Relaxed crystal structures

CdSiAsP (Cc), relaxed in r2SCAN:
{"group": "Cc", "cell": {"a": 8.216, "b": 8.212, "c": 6.785, "beta": 128.05}, "sites": [["Si", "4a", 0, 0.1301, 0], ["Cd", "4a", 0.0129, 0.3833, 0.5], ["As", "4a", 0.1077, 0.1057, 0.7493], ["P", "4a", 0.1517, 0.3508, 0.251]]}
